Relaxed structures from a DFT study of gaseous MnO2F; name: fluorodioxomanganese

They can include metastable forms and fragments. An ion may have rearranged or come apart. Learned potentials proposed many of the starting structures.

The neutral form of MnO2F (1 F, 1 Mn and 2 O atoms, triplet), relaxed in ωB97X-D3(BJ):
4
pbc="F F F"
Mn -0.058 0.024 -0.01
O -0.324 0.759 -1.339
O -1.127 -0.125 1.091
F 1.508 -0.658 0.259

The cation of MnO2F (1 F, 1 Mn and 2 O atoms, charge +1, quartet), relaxed in ωB97X-D3(BJ):
4
pbc="F F F"
Mn 0.603 -0.182 0.112
O -1.23 0.62 -0.814
O -1.602 0.27 0.286
F 2.228 -0.708 0.417

The anion of MnO2F (1 F, 1 Mn and 2 O atoms, charge -1, quartet), relaxed in ωB97X-D3(BJ):
4
pbc="F F F"
Mn -0.043 0.019 -0.007
O -0.363 0.805 -1.383
O -1.189 -0.119 1.126
F 1.595 -0.705 0.263
